Relaxed structures: P-3m1 BaMg2Sb2(0001) on P4/nmm ThOS(001)

5 cells of BaMg2Sb2(0001) on 6 of ThOS(001), with [1-100] along [100]; the film is strained by −0.3% and −4.1% in the plane and +1.6% along its normal. The learned potential PET-MAD placed the film on the substrate, for up to three pairs of terminations. DFT then relaxed up to 6 Å on each side of the interface, with the rest of the substrate held and the rest of the film rigid, and the same atoms of each slab alone.

The interface (15 Ba, 30 Mg, 48 O, 48 S, 30 Sb and 48 Th atoms), relaxed in r2SCAN+rVV10:
219
Lattice="-7.9338 0 0 -3.9669 -11.9007 0 0 0 64" pbc="T T F"
S -9.924 -11.897 6.929
S -5.957 -11.897 6.929
S -9.924 -7.93 6.929
S -5.957 -7.93 6.929
S -5.957 -3.963 6.929
S -1.99 -3.963 6.929
Th -7.935 -9.919 8.058
Th -3.968 -9.919 8.058
Th -7.935 -5.952 8.058
Th -3.968 -5.952 8.058
Th -7.935 -1.985 8.058
Th -3.968 -1.985 8.058
O -9.915 -9.917 9.389
O -5.948 -9.917 9.389
O -7.931 -7.934 9.388
O -3.965 -7.934 9.388
O -9.915 -5.95 9.389
O -5.948 -5.95 9.389
O -7.931 -3.967 9.388
O -3.964 -3.967 9.388
O -5.948 -1.983 9.389
O -1.981 -1.983 9.389
O -7.931 0 9.388
O -3.965 0 9.388
Th -9.916 -11.899 10.729
Th -5.95 -11.899 10.729
Th -9.916 -7.932 10.729
Th -5.95 -7.932 10.729
Th -5.95 -3.965 10.729
Th -1.983 -3.965 10.729
S -7.934 -9.917 11.816
S -3.967 -9.917 11.816
S -7.934 -5.95 11.816
S -3.967 -5.95 11.816
S -7.934 -1.983 11.816
S -3.967 -1.983 11.816
S -9.917 -7.934 13.692
S -5.95 -7.934 13.692
S -5.95 -3.967 13.692
S -1.983 -3.967 13.692
S -5.95 0 13.692
S -1.983 0 13.692
Th -7.934 -9.917 14.78
Th -3.967 -9.917 14.78
Th -7.934 -5.95 14.78
Th -3.967 -5.95 14.78
Th -7.934 -1.983 14.78
Th -3.967 -1.983 14.78
O -9.917 -9.917 16.131
O -5.95 -9.917 16.131
O -7.934 -7.934 16.131
O -3.967 -7.934 16.131
O -5.95 -5.95 16.131
O -1.983 -5.95 16.131
O -7.934 -3.967 16.131
O -3.967 -3.967 16.131
O -5.95 -1.983 16.131
O -1.983 -1.983 16.131
O -3.967 0 16.131
O 0 0 16.131
Th -9.917 -7.934 17.482
Th -5.95 -7.934 17.482
Th -5.95 -3.967 17.482
Th -1.983 -3.967 17.482
Th -5.95 0 17.482
Th -1.983 0 17.482
S -7.934 -9.917 18.569
S -3.967 -9.917 18.569
S -7.934 -5.95 18.569
S -3.967 -5.95 18.569
S -7.934 -1.983 18.569
S -3.967 -1.983 18.569
S -9.917 -7.934 20.445
S -5.95 -7.934 20.445
S -5.95 -3.967 20.445
S -1.983 -3.967 20.445
S -5.95 0 20.445
S -1.983 0 20.445
Th -7.934 -9.917 21.532
Th -3.967 -9.917 21.532
Th -7.934 -5.95 21.532
Th -3.967 -5.95 21.532
Th -7.934 -1.983 21.532
Th -3.967 -1.983 21.532
O -9.917 -9.917 22.884
O -5.95 -9.917 22.884
O -7.934 -7.934 22.884
O -3.967 -7.934 22.884
O -5.95 -5.95 22.884
O -1.983 -5.95 22.884
O -7.934 -3.967 22.884
O -3.967 -3.967 22.884
O -5.95 -1.983 22.884
O -1.983 -1.983 22.884
O -3.967 0 22.884
O 0 0 22.884
Th -9.917 -7.934 24.235
Th -5.95 -7.934 24.235
Th -5.95 -3.967 24.235
Th -1.983 -3.967 24.235
Th -5.95 0 24.235
Th -1.983 0 24.235
S -7.934 -9.917 25.322
S -3.967 -9.917 25.322
S -7.934 -5.95 25.322
S -3.967 -5.95 25.322
S -7.934 -1.983 25.322
S -3.967 -1.983 25.322
S -9.917 -7.934 27.198
S -5.95 -7.934 27.198
S -5.95 -3.967 27.198
S -1.983 -3.967 27.198
S -5.95 0 27.198
S -1.983 0 27.198
Th -7.924 -9.917 28.252
Th -3.986 -9.917 28.254
Th -3.974 -5.951 28.256
Th -7.926 -5.95 28.267
Th -7.94 -1.983 28.256
Th -3.959 -1.984 28.267
O -9.91 -9.918 29.611
O -5.975 -9.918 29.597
O -7.938 -7.916 29.641
O -3.967 -7.931 29.594
O -9.911 -5.942 29.638
O -5.949 -5.94 29.641
O -5.944 -1.992 29.638
O -1.982 -1.994 29.642
O -7.934 -0.003 29.595
O -3.971 -0.018 29.642
O -3.964 -3.993 29.658
O -7.931 -3.941 29.658
Th -9.939 -11.889 30.908
Th -9.939 -7.945 30.907
Th -5.941 -11.889 30.989
Th -5.941 -7.946 30.989
Th -5.952 -3.963 30.968
Th -1.985 -3.971 30.967
S -4.024 -9.916 32.027
S -7.929 -9.918 32.057
S -3.947 -6.092 32.137
S -7.917 -5.877 32.105
S -3.95 -2.059 32.106
S -7.914 -1.842 32.137
Mg -7.647 -9.922 34.536
Mg -3.658 -7.389 34.49
Mg -7.634 -5.26 34.547
Mg -3.666 -2.684 34.547
Mg -7.624 -0.555 34.491
Sb -10.322 -9.925 35.267
Sb -6.288 -7.6 35.275
Sb -2.321 -0.345 35.276
Sb -2.335 -5.046 35.357
Sb -6.301 -2.9 35.355
Ba -5.007 -9.923 37.548
Ba -8.982 -7.54 37.501
Ba -5.014 -0.406 37.502
Ba -5.006 -5.195 37.561
Ba -1.039 -2.751 37.56
Sb -7.686 -9.924 39.795
Sb -3.719 -7.543 39.795
Sb -7.686 -5.163 39.795
Sb -3.719 -2.783 39.795
Sb -7.686 -0.403 39.795
Mg -10.356 -9.924 40.704
Mg -6.389 -7.544 40.704
Mg -2.422 -5.164 40.704
Mg -6.389 -2.784 40.704
Mg -2.422 -0.403 40.704
Mg -7.655 -9.925 42.704
Mg -3.688 -7.544 42.704
Mg -7.655 -5.164 42.704
Mg -3.688 -2.784 42.704
Mg -7.655 -0.404 42.704
Sb -10.326 -9.924 43.614
Sb -6.359 -7.544 43.614
Sb -2.392 -5.164 43.614
Sb -6.359 -2.784 43.614
Sb -2.392 -0.404 43.614
Ba -5.039 -9.924 45.843
Ba -9.006 -7.544 45.843
Ba -5.039 -5.164 45.843
Ba -1.072 -2.784 45.843
Ba -5.039 -0.403 45.843
Sb -7.686 -9.924 48.071
Sb -3.719 -7.543 48.071
Sb -7.686 -5.163 48.071
Sb -3.719 -2.783 48.071
Sb -7.686 -0.403 48.071
Mg -10.356 -9.924 48.98
Mg -6.389 -7.544 48.98
Mg -2.422 -5.164 48.98
Mg -6.389 -2.784 48.98
Mg -2.422 -0.403 48.98
Mg -7.655 -9.925 50.981
Mg -3.688 -7.544 50.981
Mg -7.655 -5.164 50.981
Mg -3.688 -2.784 50.981
Mg -7.655 -0.404 50.981
Sb -10.326 -9.924 51.89
Sb -6.359 -7.544 51.89
Sb -2.392 -5.164 51.89
Sb -6.359 -2.784 51.89
Sb -2.392 -0.404 51.89
Ba -5.062 -9.924 54.114
Ba -9.029 -7.544 54.114
Ba -5.062 -5.164 54.114
Ba -1.095 -2.784 54.114
Ba -5.062 -0.403 54.114
Sb -7.718 -9.929 56.448
Sb -3.751 -7.549 56.448
Sb -7.718 -5.169 56.448
Sb -3.751 -2.789 56.448
Sb -7.718 -0.409 56.448
Mg -10.398 -9.927 57.047
Mg -6.431 -7.547 57.047
Mg -2.464 -5.167 57.047
Mg -6.431 -2.787 57.047
Mg -2.464 -0.407 57.047

The strained slab of P-3m1 BaMg2Sb2(0001) alone (15 Ba, 30 Mg and 30 Sb atoms), relaxed in r2SCAN+rVV10:
75
Lattice="-7.9338 0 0 -3.9669 -11.9007 0 0 0 35.84" pbc="T T F"
Mg -7.625 -9.927 6.714
Mg -3.656 -7.545 6.714
Mg -7.623 -5.166 6.712
Mg -3.655 -2.785 6.714
Mg -7.622 -0.403 6.713
Sb -10.298 -9.925 7.326
Sb -6.331 -7.546 7.324
Sb -2.364 -5.166 7.327
Sb -6.331 -2.786 7.323
Sb -2.364 -0.406 7.324
Ba -5.018 -9.925 9.654
Ba -8.984 -7.545 9.655
Ba -5.018 -5.165 9.653
Ba -1.051 -2.785 9.654
Ba -5.017 -0.405 9.654
Sb -7.691 -9.925 11.875
Sb -3.724 -7.545 11.875
Sb -7.691 -5.165 11.875
Sb -3.724 -2.785 11.875
Sb -7.691 -0.405 11.875
Mg -10.361 -9.926 12.784
Mg -6.394 -7.545 12.784
Mg -2.427 -5.165 12.784
Mg -6.394 -2.785 12.784
Mg -2.427 -0.405 12.784
Mg -7.66 -9.926 14.785
Mg -3.693 -7.546 14.785
Mg -7.66 -5.166 14.785
Mg -3.693 -2.786 14.785
Mg -7.66 -0.406 14.785
Sb -10.331 -9.926 15.695
Sb -6.364 -7.546 15.695
Sb -2.397 -5.166 15.695
Sb -6.364 -2.785 15.695
Sb -2.397 -0.405 15.695
Ba -5.044 -9.926 17.924
Ba -9.011 -7.545 17.924
Ba -5.044 -5.165 17.924
Ba -1.077 -2.785 17.924
Ba -5.044 -0.405 17.924
Sb -7.691 -9.925 20.152
Sb -3.724 -7.545 20.152
Sb -7.691 -5.165 20.152
Sb -3.724 -2.785 20.152
Sb -7.691 -0.405 20.152
Mg -10.361 -9.926 21.061
Mg -6.394 -7.545 21.061
Mg -2.427 -5.165 21.061
Mg -6.394 -2.785 21.061
Mg -2.427 -0.405 21.061
Mg -7.66 -9.926 23.061
Mg -3.693 -7.546 23.061
Mg -7.66 -5.166 23.061
Mg -3.693 -2.786 23.061
Mg -7.66 -0.406 23.061
Sb -10.331 -9.926 23.971
Sb -6.364 -7.546 23.971
Sb -2.397 -5.166 23.971
Sb -6.364 -2.785 23.971
Sb -2.397 -0.405 23.971
Ba -5.067 -9.925 26.195
Ba -9.034 -7.545 26.195
Ba -5.067 -5.165 26.195
Ba -1.1 -2.785 26.195
Ba -5.067 -0.405 26.195
Sb -7.724 -9.931 28.529
Sb -3.757 -7.551 28.529
Sb -7.724 -5.171 28.529
Sb -3.757 -2.79 28.529
Sb -7.724 -0.41 28.529
Mg -10.403 -9.929 29.128
Mg -6.436 -7.549 29.128
Mg -2.469 -5.168 29.128
Mg -6.436 -2.788 29.128
Mg -2.469 -0.408 29.128
